Relaxed surfaces of PtNiSiGe (P21/m)

Miller indices refer to the conventional cell with roughly a = 5.4 Å, b = 3.5 Å, c = 6.0 Å, beta = 90.5°. A slab's termination, or an adsorbate's site, needn't be the most stable one. Unless it was free, the lattice is the bulk crystal's, which may come from another functional.

A (011) slab (6 Ge, 6 Ni, 6 Pt and 6 Si atoms), relaxed in r2SCAN:
24
Lattice="5.4272 0 0 -0.016 6.91 0 0 0 22.3496" pbc="T T F"
Ge 3.575 0.668 7.023
Si 4.3 4.167 7.433
Pt 5.334 2.159 8.134
Ni 2.659 5.508 8.185
Pt 5.344 6.16 8.2
Ni 2.734 2.851 8.46
Ge 1.788 0.735 9.018
Si 1.023 4.165 9.052
Si 4.272 2.557 10.226
Ge 3.661 6.017 10.201
Ni 2.666 3.935 10.977
Pt 5.414 0.642 11.112
Pt -0.003 4.47 11.237
Ni 2.745 1.177 11.372
Si 1.139 2.555 12.123
Ge 1.734 6.004 12.148
Si 4.388 0.946 13.297
Ge 3.623 4.377 13.332
Ni 2.677 2.261 13.89
Pt 0.051 5.861 14.15
Pt 0.077 2.953 14.215
Ni 2.737 6.514 14.165
Si 1.111 0.945 14.917
Ge 1.836 4.443 15.326

A (011) slab with H2O added as an adsorbate (12 Ge, 2 H, 12 Ni, 1 O, 12 Pt and 12 Si atoms), relaxed in r2SCAN with the first 24 atoms held:
51
Lattice="5.4112 6.91 0 -5.4432 6.91 0 0 0 22.3496" pbc="T T F"
Ge -1.868 7.578 5.773
Ge 3.559 7.578 5.773
Si -1.127 4.167 6.183
Si -1.143 11.076 6.183
Pt -0.093 2.159 6.884
Ni -2.769 5.508 6.935
Ni 2.659 5.508 6.935
Pt -0.083 6.16 6.95
Pt -0.109 9.069 6.884
Pt -0.099 13.07 6.95
Ni -2.709 9.761 7.21
Ni 2.718 9.761 7.21
Si 1.023 4.165 7.802
Ge -3.655 7.645 7.768
Ge 1.772 7.645 7.768
Si 1.007 11.075 7.802
Si -1.155 2.557 8.976
Ge -1.766 6.017 8.951
Ge 3.661 6.017 8.951
Si -1.171 9.467 8.976
Ni -2.761 3.935 9.727
Ni 2.666 3.935 9.727
Pt -0.013 0.642 9.862
Pt -0.029 7.552 9.862
Pt -0.007 4.471 9.987
Pt -0.021 11.377 9.992
Ni -2.705 8.09 10.116
Ni 2.734 8.081 10.113
Si 1.133 2.555 10.882
Ge -3.698 6.009 10.904
Ge 1.747 5.997 10.88
Si 1.138 9.465 10.851
Si -1.088 7.854 12.038
Ge -1.832 4.358 12.076
Si 4.356 7.855 12.055
Ge -1.847 11.286 12.074
Ni -2.78 9.166 12.66
Ni 2.641 9.167 12.668
Pt 0.027 5.851 12.855
Ni -2.704 6.504 12.934
Ni 2.718 6.502 12.926
Pt 0.045 9.869 12.931
Pt 0.017 12.769 12.881
Pt 0.058 2.942 12.972
Si 1.064 7.842 13.62
Si -4.354 7.844 13.7
Ge 1.815 4.446 14.055
Ge 1.803 11.347 14.076
H -0.188 7.064 15.501
O 0.43 7.82 15.477
H -0.102 8.628 15.593

A (011) slab with NH3 added as an adsorbate (12 Ge, 3 H, 1 N, 12 Ni, 12 Pt and 12 Si atoms), relaxed in r2SCAN with the first 24 atoms held:
52
Lattice="5.4112 6.91 0 -5.4432 6.91 0 0 0 22.3496" pbc="T T F"
Ge -1.868 7.578 5.773
Ge 3.559 7.578 5.773
Si -1.127 4.167 6.183
Si -1.143 11.076 6.183
Pt -0.093 2.159 6.884
Ni -2.769 5.508 6.935
Ni 2.659 5.508 6.935
Pt -0.083 6.16 6.95
Pt -0.109 9.069 6.884
Pt -0.099 13.07 6.95
Ni -2.709 9.761 7.21
Ni 2.718 9.761 7.21
Si 1.023 4.165 7.802
Ge -3.655 7.645 7.768
Ge 1.772 7.645 7.768
Si 1.007 11.075 7.802
Si -1.155 2.557 8.976
Ge -1.766 6.017 8.951
Ge 3.661 6.017 8.951
Si -1.171 9.467 8.976
Ni -2.761 3.935 9.727
Ni 2.666 3.935 9.727
Pt -0.013 0.642 9.862
Pt -0.029 7.552 9.862
Pt -0.008 4.47 9.987
Pt -0.022 11.377 9.99
Ni -2.707 8.09 10.112
Ni 2.734 8.08 10.105
Si 1.139 9.465 10.848
Si 1.133 2.556 10.88
Ge -3.699 6.01 10.902
Ge 1.745 6 10.879
Si -1.087 7.851 12.042
Ge -1.831 4.357 12.075
Si 4.36 7.857 12.055
Ge -1.85 11.289 12.079
Ni -2.778 9.167 12.655
Ni 2.642 9.169 12.664
Pt 0.028 5.852 12.848
Ni -2.704 6.5 12.932
Ni 2.724 6.507 12.917
Pt 0.04 9.863 12.917
Pt 0.021 12.767 12.88
Pt 0.062 2.944 12.974
Si 1.065 7.839 13.635
Si -4.35 7.844 13.7
Ge 1.809 4.461 14.056
Ge 1.802 11.33 14.065
N 0.657 7.862 15.535
H -0.356 7.858 15.647
H 1.037 7.032 15.989
H 1.031 8.702 15.974
